Relaxed surfaces of Mn6B6Zn (Cmmm)

Miller indices refer to the conventional cell with roughly a = 2.9 Å, b = 25.9 Å, c = 2.9 Å. A slab's termination, or an adsorbate's site, needn't be the most stable one. Unless it was free, the lattice is the bulk crystal's, which may come from another functional.

A (010) slab (12 B, 12 Mn and 2 Zn atoms, net moment 0.9 μB), relaxed in PBEsol with the first 16 atoms held:
26
Lattice="2.9118 0 0 0 2.8866 0 0 0 38.5778" pbc="T T F"
Mn 0 0 12.544
B 1.456 1.443 13.096
B 0 1.443 14.147
Mn 1.456 0 14.699
Mn 0 1.443 16.323
B 1.456 0 16.886
B 0 0 17.893
Mn 1.456 1.443 18.475
Zn 0 0 20.103
Mn 1.456 1.443 21.73
B 0 0 22.312
B 1.456 0 23.319
Mn 0 1.443 23.883
Mn 1.456 0 25.506
B 0 1.443 26.058
B 1.456 1.443 27.11
Zn 1.456 0 7.148
Mn 0 1.443 8.734
B 1.456 0 9.37
B 0 0 10.36
Mn 1.456 1.443 10.919
Mn 0 0 27.656
Mn 1.456 1.443 29.295
B 0 0 29.857
B 1.456 0 30.943
Mn 0 1.443 31.371
